Relaxed structures: P21/m PbTi3O7(001) on C2/m In2Si2O7(110)

3 cells of PbTi3O7(001) on 3 of In2Si2O7(110), with [110] along [1-1-2]; the film is strained by +2.9% and −1.7% in the plane and −0.1% along its normal. The learned potential PET-MAD placed the film on the substrate, for up to three pairs of terminations. DFT then relaxed up to 6 Å on each side of the interface, with the rest of the substrate held and the rest of the film rigid, and the same atoms of each slab alone.

The interface (24 In, 168 O, 12 Pb, 24 Si and 36 Ti atoms), relaxed in r2SCAN+rVV10:
264
Lattice="-5.4384 5.3919 0 -8.674 -5.3919 0 0 0 56" pbc="T T F"
O -9.093 -2.755 7.397
O -9.827 2.636 7.397
O -5.123 2.636 7.397
O -11.467 0.377 7.619
O -6.763 0.377 7.619
O -2.059 0.377 7.619
In -12.407 -1.392 8.083
In -7.703 -1.392 8.083
In -2.999 -1.392 8.083
Si -9.989 -3.75 8.336
Si -10.723 1.642 8.336
Si -6.019 1.642 8.336
O -11.091 -2.751 9.09
O -6.386 -2.751 9.09
O -7.121 2.641 9.09
O -9.026 -4.336 9.518
O -9.761 1.056 9.518
O -5.056 1.056 9.518
O -8.363 -1.128 10.043
O -3.659 -1.128 10.043
O -4.393 4.264 10.043
Si -13.943 0.081 10.699
Si -9.239 0.081 10.699
Si -4.534 0.081 10.699
In -11.613 -2.403 11.155
In -6.908 -2.403 11.155
In -7.643 2.989 11.155
O -10.507 -0.567 11.484
O -5.803 -0.567 11.484
O -1.099 -0.567 11.484
O -7.607 -4.342 11.659
O -8.342 1.05 11.659
O -3.638 1.05 11.659
O -10.192 -3.159 12.708
O -5.488 -3.159 12.708
O -8.075 -1.479 12.715
O -3.371 -1.479 12.715
O -6.222 2.233 12.708
O -4.106 3.912 12.715
In -11.611 0.275 13.143
In -6.907 0.275 13.143
In -2.203 0.275 13.143
Si -9.27 -2.14 13.594
Si -4.566 -2.14 13.594
Si -5.3 3.252 13.594
O -10.192 -1.007 14.326
O -5.488 -1.007 14.326
O -6.222 4.385 14.326
O -8.525 -2.998 14.735
O -9.259 2.394 14.735
O -4.555 2.394 14.735
O -12.296 0.402 15.145
O -7.592 0.402 15.145
O -2.888 0.402 15.145
Si -7.78 -3.857 15.877
Si -8.514 1.535 15.877
Si -3.81 1.535 15.877
In -10.877 -0.88 16.328
In -6.173 -0.88 16.328
In -1.469 -0.88 16.328
O -8.974 -4.517 16.756
O -6.857 -2.838 16.763
O -9.708 0.875 16.756
O -5.004 0.875 16.756
O -7.592 2.554 16.763
O -2.888 2.554 16.763
O -9.458 -1.66 17.888
O -4.754 -1.66 17.888
O -12.045 0.02 17.894
O -7.341 0.02 17.894
O -2.637 0.02 17.894
O -5.488 3.732 17.888
In -10.143 -3.618 18.323
In -10.877 1.774 18.323
In -6.173 1.774 18.323
Si -13.24 -0.641 18.773
Si -8.536 -0.641 18.773
Si -3.831 -0.641 18.773
O -8.723 -4.899 19.505
O -9.458 0.493 19.505
O -4.754 0.493 19.505
O -12.495 -1.499 19.915
O -7.79 -1.499 19.915
O -3.086 -1.499 19.915
O -6.123 -3.491 20.324
O -6.857 1.901 20.324
O -2.153 1.901 20.324
Si -7.045 -2.357 21.057
Si -7.78 3.035 21.057
Si -3.076 3.034 21.057
In -10.143 0.619 21.507
In -5.438 0.619 21.507
In -0.734 0.619 21.507
O -8.24 -3.018 21.936
O -10.827 -1.339 21.942
O -6.123 -1.339 21.942
O -8.974 2.374 21.936
O -4.27 2.374 21.936
O -6.857 4.053 21.942
O -13.363 -0.178 23.02
O -8.73 -0.143 23.037
O -4.036 -0.137 22.966
O -11.273 1.5 23.089
O -6.605 1.545 23.113
O -1.821 1.422 23.181
In -9.358 -2.141 23.515
In -4.729 -2.078 23.478
In -5.419 3.294 23.488
Si -3.124 0.808 23.938
Si -7.856 0.904 23.942
Si -12.418 0.757 23.966
O -3.963 2.03 24.611
O -7.878 -3.525 24.741
O -8.774 2.07 24.651
O -2.67 -0.299 25.049
O -11.64 -0.167 25.048
O -7.21 0.034 25.116
O -9.795 -2.003 25.539
O -5.541 -1.907 25.456
O -5.879 3.756 25.536
Si -10.835 -0.941 26.227
Si -1.675 -0.807 26.21
Si -6.284 -0.642 26.255
In -9.628 2.249 26.583
In -4.575 2.307 26.613
In -8.248 -3.132 26.744
O -5.193 0.349 26.841
O -9.854 0.168 26.981
O -1.236 0.548 27.03
O -11.821 -1.734 27.191
O -7.91 3.483 27.157
O -7.456 -1.202 27.29
O -5.375 -2.418 28.097
O -7.549 -4.575 28.212
O -5.576 2.495 28.438
O -9.233 -2.526 28.665
Ti -8.857 -0.553 28.694
Ti -1.21 1.075 28.893
O -7.965 1.081 29.013
Ti -7.439 2.921 29.002
O -2.963 1.472 29.141
O -1.292 -0.726 29.377
O -10.448 -0.183 29.437
O -3.559 -1.918 29.729
Ti -5.344 -1.729 29.719
Ti -12.192 0.28 29.712
Ti -4.538 2.005 29.874
O -5.355 0.234 30.25
O -4.234 3.926 30.343
O -6.381 -3.281 30.399
O -7.765 -1.018 30.416
O -8.767 -4.453 30.649
O -6.574 2.557 30.804
Ti -7.305 0.762 31.172
Ti -8.348 -2.675 31.258
Ti -6.242 4.493 31.274
O -10.027 -2.254 31.778
O -4.935 -1.789 31.828
O -11.549 0.069 31.845
O -8.929 1.192 31.821
O -3.918 1.824 31.756
O -2.392 -0.462 31.936
Ti -11.873 -1.752 32.131
Ti -4.308 -0.036 32.142
Ti -10.749 1.752 32.132
O -6.339 0.484 32.734
O -7.441 -2.917 32.799
O -5.207 4.201 32.798
O -11.698 -1.877 33.938
O -4.102 -0.079 33.938
O -10.619 1.718 33.938
Pb -9.462 -0.544 34.204
Pb -1.867 1.254 34.204
Pb -8.384 3.051 34.204
Ti -7.029 -3.165 34.71
Ti -5.951 0.43 34.71
Ti -4.872 4.024 34.71
O -6.248 -1.419 35.021
O -12.765 0.379 35.021
O -5.17 2.176 35.021
O -8.744 -2.654 35.202
O -7.666 0.94 35.202
O -6.587 4.535 35.202
O -3.759 -2.143 36.398
O -10.276 -0.346 36.398
O -2.681 1.451 36.398
O -6.254 -3.37 36.586
O -5.175 0.224 36.586
O -4.096 3.819 36.586
Ti -5.47 -1.622 36.896
Ti -11.987 0.175 36.896
Ti -4.392 1.972 36.896
Pb -9.554 -2.444 37.394
Pb -1.958 -0.647 37.394
Pb -8.475 1.15 37.394
O -8.4 -4.718 37.668
O -7.322 -1.123 37.668
O -6.243 2.471 37.668
O -5.144 -1.736 38.839
O -11.661 0.061 38.839
O -4.065 1.859 38.839
Ti -8.174 -4.803 39.462
Ti -7.095 -1.209 39.462
Ti -6.017 2.386 39.462
O -8.991 -0.688 39.694
O -1.396 1.11 39.694
O -7.913 2.907 39.694
O -7.556 -3.014 39.888
O -6.478 0.58 39.888
O -5.399 4.175 39.888
Ti -4.043 -2.006 40.377
Ti -10.56 -0.209 40.377
Ti -2.965 1.588 40.377
O -11.367 -1.946 40.869
O -3.771 -0.149 40.869
O -10.288 1.649 40.869
O -6.143 -1.463 41.342
O -12.66 0.334 41.342
O -5.064 2.131 41.342
Ti -6.953 -3.202 41.833
Ti -5.875 0.393 41.833
Ti -4.796 3.987 41.833
O -9.953 -0.395 42.323
O -2.358 1.403 42.323
O -8.875 3.2 42.323
O -8.52 -2.727 42.514
O -7.441 0.868 42.514
O -6.363 4.462 42.514
Ti -10.421 -2.197 42.753
Ti -2.825 -0.4 42.753
Ti -9.342 1.397 42.753
O -5.856 -3.468 43.366
O -12.373 -1.67 43.366
O -4.778 0.127 43.366
O -10.208 -2.283 44.541
O -2.613 -0.486 44.541
O -9.13 1.311 44.541
Pb -9.114 -4.517 45.169
Ti -12.069 -1.773 45.246
Pb -8.035 -0.923 45.169
Ti -4.473 0.024 45.246
Ti -10.99 1.822 45.246
Pb -6.957 2.672 45.169
O -4.751 -1.846 45.54
O -11.268 -0.049 45.54
O -3.673 1.748 45.54
O -7.217 -3.101 45.976
O -6.138 0.494 45.976
O -5.06 4.088 45.976
O -11.313 -1.995 47.071
O -3.717 -0.198 47.071
O -10.234 1.599 47.071
Ti -4.017 -2.07 47.355
O -8.797 -0.779 47.374
Ti -10.534 -0.273 47.355
O -1.201 1.019 47.374
Ti -2.939 1.525 47.355
O -7.718 2.816 47.374
Pb -7.234 -3.044 48.32
Pb -6.155 0.551 48.32
Pb -5.077 4.145 48.32
O -5.324 -1.68 48.604
O -11.841 0.117 48.604
O -4.246 1.915 48.604

The strained slab of P21/m PbTi3O7(001) alone (84 O, 12 Pb and 36 Ti atoms), relaxed in r2SCAN+rVV10:
132
Lattice="-5.4384 5.3919 0 -8.674 -5.3919 0 0 0 33.6" pbc="T T F"
O -7.865 -4.851 6.693
O -6.786 -1.256 6.693
O -5.707 2.338 6.693
O -3.815 -2.056 7.157
O -10.332 -0.259 7.158
O -2.737 1.539 7.157
Ti -9.456 -4.397 7.376
Ti -8.377 -0.803 7.376
Ti -7.299 2.792 7.376
O -9.027 -2.57 7.709
O -1.432 -0.772 7.709
O -7.948 1.025 7.709
Ti -5.341 -1.644 7.913
Ti -11.858 0.153 7.913
Ti -4.263 1.95 7.913
O -6.215 -3.355 8.493
O -5.136 0.239 8.493
O -4.058 3.834 8.493
O -8.84 -4.583 9.173
O -7.761 -0.988 9.172
O -6.683 2.606 9.172
Ti -8.493 -2.732 9.614
Ti -7.415 0.863 9.614
Ti -6.336 4.457 9.614
O -4.873 -1.79 9.924
O -11.391 0.007 9.924
O -3.795 1.804 9.924
O -10.03 -2.313 10.316
O -2.434 -0.516 10.316
O -8.951 1.281 10.316
Ti -11.947 -1.783 10.41
Ti -4.351 0.014 10.41
Ti -10.868 1.811 10.41
O -7.315 -3.049 11.049
O -6.237 0.545 11.049
O -5.158 4.14 11.049
O -11.705 -1.876 12.229
O -4.109 -0.079 12.229
O -10.626 1.718 12.229
Pb -9.469 -0.543 12.495
Pb -1.874 1.254 12.495
Pb -8.391 3.051 12.495
Ti -7.036 -3.165 13
Ti -5.958 0.43 13
Ti -4.879 4.025 13
O -6.255 -1.419 13.312
O -12.772 0.379 13.312
O -5.177 2.176 13.312
O -8.751 -2.654 13.493
O -7.673 0.941 13.493
O -6.594 4.535 13.493
O -3.766 -2.143 14.688
O -10.283 -0.346 14.688
O -2.688 1.452 14.688
O -6.261 -3.37 14.876
O -5.182 0.225 14.876
O -4.104 3.819 14.876
Ti -5.477 -1.622 15.187
Ti -11.994 0.175 15.187
Ti -4.399 1.973 15.187
Pb -9.561 -2.444 15.684
Pb -1.965 -0.647 15.684
Pb -8.482 1.15 15.684
O -8.407 -4.718 15.958
O -7.329 -1.123 15.958
O -6.25 2.472 15.958
O -5.151 -1.736 17.13
O -11.668 0.062 17.13
O -4.072 1.859 17.13
Ti -8.181 -4.803 17.752
Ti -7.102 -1.208 17.752
Ti -6.024 2.386 17.752
O -8.998 -0.687 17.985
O -1.403 1.11 17.985
O -7.92 2.907 17.985
O -7.563 -3.014 18.179
O -6.485 0.581 18.179
O -5.406 4.175 18.179
Ti -4.05 -2.006 18.668
Ti -10.567 -0.209 18.668
Ti -2.972 1.588 18.668
O -11.374 -1.946 19.16
O -3.778 -0.148 19.16
O -10.295 1.649 19.16
O -6.15 -1.463 19.633
O -12.667 0.334 19.633
O -5.072 2.132 19.633
Ti -6.96 -3.202 20.123
Ti -5.882 0.393 20.123
Ti -4.803 3.988 20.123
O -9.96 -0.394 20.614
O -2.365 1.403 20.614
O -8.882 3.2 20.614
O -8.527 -2.727 20.805
O -7.448 0.868 20.805
O -6.37 4.463 20.805
Ti -10.428 -2.197 21.043
Ti -2.832 -0.4 21.043
Ti -9.349 1.397 21.043
O -5.863 -3.467 21.656
O -12.38 -1.67 21.656
O -4.785 0.127 21.656
O -10.215 -2.283 22.831
O -2.62 -0.486 22.831
O -9.137 1.312 22.831
Pb -9.121 -4.517 23.459
Ti -12.076 -1.773 23.537
Pb -8.042 -0.922 23.459
Ti -4.48 0.025 23.537
Ti -10.997 1.822 23.537
Pb -6.964 2.672 23.459
O -4.758 -1.846 23.831
O -11.275 -0.049 23.831
O -3.68 1.749 23.831
O -7.224 -3.101 24.267
O -6.146 0.494 24.267
O -5.067 4.088 24.267
O -11.32 -1.995 25.362
O -3.725 -0.198 25.362
O -10.241 1.6 25.362
Ti -4.024 -2.07 25.646
Ti -10.541 -0.272 25.646
Ti -2.946 1.525 25.646
O -8.804 -0.778 25.665
O -1.208 1.019 25.665
O -7.725 2.816 25.665
Pb -7.241 -3.044 26.61
Pb -6.162 0.551 26.61
Pb -5.084 4.146 26.61
O -5.331 -1.68 26.895
O -11.848 0.118 26.895
O -4.253 1.915 26.895

The interface (24 In, 168 O, 12 Pb, 24 Si and 36 Ti atoms), relaxed in r2SCAN+rVV10:
264
Lattice="-5.4384 5.3919 0 -8.674 -5.3919 0 0 0 56" pbc="T T F"
O -9.093 -2.755 7.072
O -9.827 2.636 7.072
O -5.123 2.636 7.072
O -11.467 0.377 7.293
O -6.763 0.377 7.293
O -2.059 0.377 7.293
In -12.407 -1.392 7.757
In -7.703 -1.392 7.757
In -2.999 -1.392 7.757
Si -9.989 -3.75 8.01
Si -10.723 1.642 8.01
Si -6.019 1.642 8.01
O -11.091 -2.751 8.764
O -6.386 -2.751 8.764
O -7.121 2.641 8.764
O -9.026 -4.336 9.192
O -9.761 1.056 9.192
O -5.056 1.056 9.192
O -8.363 -1.128 9.717
O -3.659 -1.128 9.717
O -4.393 4.264 9.717
Si -13.943 0.081 10.373
Si -9.239 0.081 10.373
Si -4.534 0.081 10.373
In -11.613 -2.403 10.829
In -6.908 -2.403 10.829
In -7.643 2.989 10.829
O -10.507 -0.567 11.158
O -5.803 -0.567 11.158
O -1.099 -0.567 11.158
O -7.607 -4.342 11.333
O -8.342 1.05 11.333
O -3.638 1.05 11.333
O -10.192 -3.159 12.383
O -5.488 -3.159 12.383
O -8.075 -1.479 12.389
O -3.371 -1.479 12.389
O -6.222 2.233 12.383
O -4.106 3.912 12.389
In -11.611 0.275 12.818
In -6.907 0.275 12.818
In -2.203 0.275 12.818
Si -9.27 -2.14 13.268
Si -4.566 -2.14 13.268
Si -5.3 3.252 13.268
O -10.192 -1.007 14
O -5.488 -1.007 14
O -6.222 4.385 14
O -8.525 -2.998 14.41
O -9.259 2.394 14.41
O -4.555 2.394 14.41
O -12.296 0.402 14.819
O -7.592 0.402 14.819
O -2.888 0.402 14.819
Si -7.78 -3.857 15.552
Si -8.514 1.535 15.552
Si -3.81 1.535 15.552
In -10.877 -0.88 16.002
In -6.173 -0.88 16.002
In -1.469 -0.88 16.002
O -8.974 -4.517 16.431
O -6.857 -2.838 16.437
O -9.708 0.875 16.431
O -5.004 0.875 16.431
O -7.592 2.554 16.437
O -2.888 2.554 16.437
O -9.458 -1.66 17.562
O -4.754 -1.66 17.562
O -12.045 0.02 17.568
O -7.341 0.02 17.568
O -2.637 0.02 17.568
O -5.488 3.732 17.562
In -10.143 -3.618 17.997
In -10.877 1.774 17.997
In -6.173 1.774 17.997
Si -13.24 -0.641 18.447
Si -8.536 -0.641 18.447
Si -3.831 -0.641 18.447
O -8.723 -4.899 19.18
O -9.458 0.493 19.18
O -4.754 0.493 19.18
O -12.495 -1.499 19.589
O -7.79 -1.499 19.589
O -3.086 -1.499 19.589
O -6.123 -3.491 19.999
O -6.857 1.901 19.999
O -2.153 1.901 19.999
Si -7.045 -2.357 20.731
Si -7.78 3.035 20.731
Si -3.076 3.034 20.731
In -10.143 0.619 21.181
In -5.438 0.619 21.181
In -0.734 0.619 21.181
O -8.24 -3.018 21.61
O -10.827 -1.339 21.616
O -6.123 -1.339 21.616
O -8.974 2.374 21.61
O -4.27 2.374 21.61
O -6.857 4.053 21.616
O -13.393 -0.179 22.637
O -8.745 -0.1 22.63
O -3.994 -0.16 22.672
O -11.245 1.479 22.813
O -1.836 1.478 22.825
O -6.554 1.469 22.874
In -9.376 -2.067 23.127
In -4.687 -2.098 23.193
In -5.399 3.263 23.179
Si -12.493 0.795 23.584
Si -3.068 0.787 23.628
Si -7.866 0.854 23.637
O -7.935 -3.397 24.245
O -3.947 1.938 24.371
O -8.7 2.061 24.368
O -7.409 -0.297 24.681
O -2.46 -0.235 24.74
O -11.96 -0.169 24.767
O -9.937 -1.829 25.153
O -5.287 -1.686 25.238
O -5.777 3.642 25.227
Si -1.478 -0.785 25.905
Si -10.928 -0.72 25.891
Si -6.468 -0.737 25.928
In -8.581 -3.147 26.165
In -4.604 2.179 26.35
In -9.446 2.473 26.405
O -10.094 0.493 26.534
O -0.802 0.475 26.711
O -5.931 0.586 26.654
O -11.8 -1.661 26.918
O -7.367 -1.694 26.926
O -7.744 3.64 26.907
O -3.931 1.569 28.247
O -4.696 -2.416 28.348
Pb -10.524 -2.666 28.691
Pb -8.417 0.459 29.007
O -10.458 -0.515 29.124
Pb -1.707 -0.994 29.318
Ti -5.592 -1.959 29.808
Ti -4.649 1.621 29.915
O -7.313 -1.316 29.985
Ti -12.017 -0.139 30.078
O -13.857 0.069 30.067
O -6.314 2.286 30.092
O -3.563 3.261 30.148
O -4.716 -0.249 30.162
O -11.485 1.623 30.306
O -8.908 0.847 31.382
O -9.937 -2.765 31.549
O -2.295 -0.922 31.626
O -4.758 -2.186 31.655
O -3.752 1.388 31.702
O -11.414 -0.389 31.839
Ti -11.589 -2.326 32.09
Ti -4.033 -0.458 32.067
Ti -10.521 1.385 32.062
Pb -8.089 -1.318 32.214
Pb -9.076 -4.888 32.334
Pb -7.047 2.31 32.457
O -6.945 -3.491 32.814
O -5.877 0.054 32.79
O -4.851 3.551 32.8
O -11.341 -2.38 33.994
O -3.745 -0.586 33.987
O -10.223 1.242 33.96
Ti -6.761 -3.644 34.59
Ti -5.682 -0.049 34.59
Ti -4.603 3.545 34.59
O -8.657 -3.123 34.823
O -7.578 0.472 34.823
O -6.5 4.066 34.823
O -6.143 -1.855 35.017
O -12.66 -0.058 35.017
O -5.064 1.74 35.017
Ti -10.226 -2.644 35.506
Ti -2.63 -0.847 35.506
Ti -9.147 0.95 35.506
O -9.954 -0.787 35.998
O -2.358 1.011 35.998
O -8.875 2.808 35.998
O -4.73 -0.304 36.471
O -11.247 1.493 36.471
O -3.651 3.291 36.471
Ti -5.54 -2.043 36.962
Ti -12.057 -0.245 36.962
Ti -4.461 1.552 36.962
O -9.619 -2.83 37.452
O -2.023 -1.033 37.452
O -8.54 0.765 37.452
O -7.107 -1.568 37.643
O -13.624 0.23 37.643
O -6.028 2.027 37.643
Ti -9.008 -1.038 37.882
Ti -1.412 0.759 37.882
Ti -7.929 2.556 37.882
O -4.432 -2.309 38.501
O -10.949 -0.511 38.501
O -3.353 1.286 38.501
O -8.775 -1.133 39.674
O -1.18 0.664 39.674
O -7.697 2.461 39.674
Pb -7.619 -3.395 39.94
Pb -6.54 0.2 39.94
Pb -5.462 3.794 39.94
Ti -4.107 -2.422 40.446
Ti -10.624 -0.624 40.446
Ti -3.028 1.173 40.446
O -10.921 -2.473 40.757
O -3.326 -0.676 40.757
O -9.843 1.122 40.757
O -5.822 -1.911 40.938
O -12.339 -0.114 40.938
O -4.743 1.683 40.938
O -8.432 -3.197 42.134
O -7.354 0.397 42.134
O -6.275 3.992 42.134
O -9.848 -0.83 42.321
O -2.253 0.967 42.321
O -8.77 2.765 42.321
Ti -10.144 -2.677 42.632
Ti -2.548 -0.879 42.632
Ti -9.065 0.918 42.632
Pb -6.631 -1.701 43.13
Pb -13.148 0.096 43.13
Pb -5.553 1.893 43.13
O -4.399 -0.38 43.404
O -10.916 1.417 43.404
O -3.321 3.214 43.404
O -9.869 -2.789 44.574
O -2.274 -0.991 44.574
O -8.791 0.806 44.574
Ti -11.772 -2.254 45.222
Ti -4.177 -0.457 45.222
Ti -10.694 1.34 45.222
O -7.16 -3.525 45.3
O -6.082 0.07 45.3
O -5.003 3.664 45.3
O -4.721 -2.251 45.702
O -11.238 -0.454 45.702
O -3.643 1.344 45.702
Ti -8.699 -3.107 46.009
Ti -7.62 0.487 46.009
Ti -6.542 4.082 46.009
O -8.35 -1.255 46.442
O -0.755 0.542 46.442
O -7.272 2.339 46.442
O -10.969 -2.485 47.141
O -3.374 -0.688 47.141
O -9.89 1.11 47.141
Ti -4.234 -2.4 47.718
Ti -10.751 -0.603 47.718
Ti -3.156 1.194 47.718
O -8.137 -3.276 47.903
O -7.059 0.318 47.903
O -5.98 3.913 47.903
Ti -8.783 -5.047 48.231
Ti -7.704 -1.452 48.231
Ti -6.625 2.143 48.231
O -5.77 -1.993 48.476
O -12.287 -0.196 48.476
O -4.691 1.602 48.476
O -9.292 -1 48.929
O -1.697 0.797 48.929
O -8.214 2.594 48.929

The strained slab of P21/m PbTi3O7(001) alone (84 O, 12 Pb and 36 Ti atoms), relaxed in r2SCAN+rVV10:
132
Lattice="-5.4384 5.3919 0 -8.674 -5.3919 0 0 0 33.6" pbc="T T F"
O -4.244 -2.367 6.714
O -10.761 -0.57 6.714
O -3.165 1.227 6.714
Pb -9.945 -2.793 6.989
Pb -2.349 -0.996 6.989
Pb -8.866 0.802 6.989
O -8.389 -5.067 7.945
O -7.31 -1.473 7.945
O -6.231 2.122 7.945
Ti -5.571 -1.975 7.959
Ti -12.088 -0.178 7.959
Ti -4.492 1.62 7.959
O -4.777 -0.254 8.225
O -11.294 1.543 8.225
O -3.699 3.341 8.225
O -9.969 -2.74 9.335
O -2.374 -0.942 9.335
O -8.891 0.855 9.335
O -4.84 -2.195 9.766
O -11.357 -0.397 9.766
O -3.761 1.4 9.766
Pb -9.144 -4.915 10.148
Ti -11.634 -2.266 10.063
Pb -8.066 -1.32 10.148
Ti -4.038 -0.469 10.063
Ti -10.555 1.328 10.063
Pb -6.987 2.274 10.148
O -6.973 -3.557 10.764
O -5.895 0.038 10.764
O -4.816 3.632 10.764
O -11.322 -2.374 11.941
O -3.726 -0.577 11.941
O -10.243 1.221 11.941
Ti -6.765 -3.641 12.56
Ti -5.686 -0.047 12.56
Ti -4.607 3.548 12.56
O -8.661 -3.12 12.793
O -7.582 0.474 12.793
O -6.503 4.069 12.793
O -6.147 -1.852 12.987
O -12.664 -0.055 12.987
O -5.068 1.742 12.987
Ti -10.229 -2.642 13.476
Ti -2.634 -0.844 13.476
Ti -9.151 0.953 13.476
O -9.957 -0.784 13.968
O -2.362 1.013 13.968
O -8.879 2.811 13.968
O -4.734 -0.301 14.441
O -11.251 1.496 14.441
O -3.655 3.293 14.441
Ti -5.544 -2.04 14.932
Ti -12.061 -0.243 14.932
Ti -4.465 1.555 14.932
O -9.622 -2.827 15.422
O -2.027 -1.03 15.422
O -8.544 0.767 15.422
O -7.111 -1.565 15.613
O -13.628 0.232 15.613
O -6.032 2.03 15.613
Ti -9.011 -1.035 15.852
Ti -1.416 0.762 15.852
Ti -7.933 2.559 15.852
O -4.436 -2.306 16.471
O -10.953 -0.509 16.471
O -3.357 1.289 16.471
O -8.779 -1.131 17.644
O -1.184 0.667 17.644
O -7.701 2.464 17.644
Pb -7.622 -3.392 17.91
Pb -6.544 0.202 17.91
Pb -5.465 3.797 17.91
Ti -4.111 -2.419 18.416
Ti -10.628 -0.622 18.416
Ti -3.032 1.175 18.416
O -10.925 -2.47 18.727
O -3.33 -0.673 18.727
O -9.847 1.124 18.727
O -5.826 -1.909 18.908
O -12.343 -0.111 18.908
O -4.747 1.686 18.908
O -8.436 -3.195 20.104
O -7.358 0.4 20.104
O -6.279 3.994 20.104
O -9.852 -0.827 20.291
O -2.256 0.97 20.291
O -8.773 2.767 20.291
Ti -10.147 -2.674 20.602
Ti -2.552 -0.876 20.602
Ti -9.069 0.921 20.602
Pb -6.635 -1.699 21.1
Pb -13.152 0.099 21.1
Pb -5.557 1.896 21.1
O -4.403 -0.378 21.373
O -10.92 1.42 21.373
O -3.325 3.217 21.373
O -9.873 -2.786 22.544
O -2.277 -0.988 22.544
O -8.794 0.809 22.544
Ti -11.776 -2.252 23.192
Ti -4.181 -0.454 23.192
Ti -10.698 1.343 23.192
O -7.164 -3.522 23.27
O -6.085 0.072 23.27
O -5.007 3.667 23.27
O -4.725 -2.248 23.672
O -11.242 -0.451 23.672
O -3.647 1.346 23.672
Ti -8.703 -3.105 23.979
Ti -7.624 0.49 23.979
Ti -6.545 4.085 23.979
O -8.354 -1.253 24.412
O -0.759 0.545 24.412
O -7.276 2.342 24.412
O -10.973 -2.482 25.111
O -3.378 -0.685 25.111
O -9.894 1.112 25.111
Ti -4.238 -2.397 25.688
Ti -10.755 -0.6 25.688
Ti -3.16 1.197 25.688
O -8.141 -3.274 25.873
O -7.062 0.321 25.873
O -5.984 3.916 25.873
Ti -8.787 -5.044 26.201
Ti -7.708 -1.449 26.201
Ti -6.629 2.145 26.201
O -5.774 -1.99 26.446
O -12.291 -0.193 26.446
O -4.695 1.604 26.446
O -9.296 -0.998 26.899
O -1.701 0.8 26.899
O -8.218 2.597 26.899
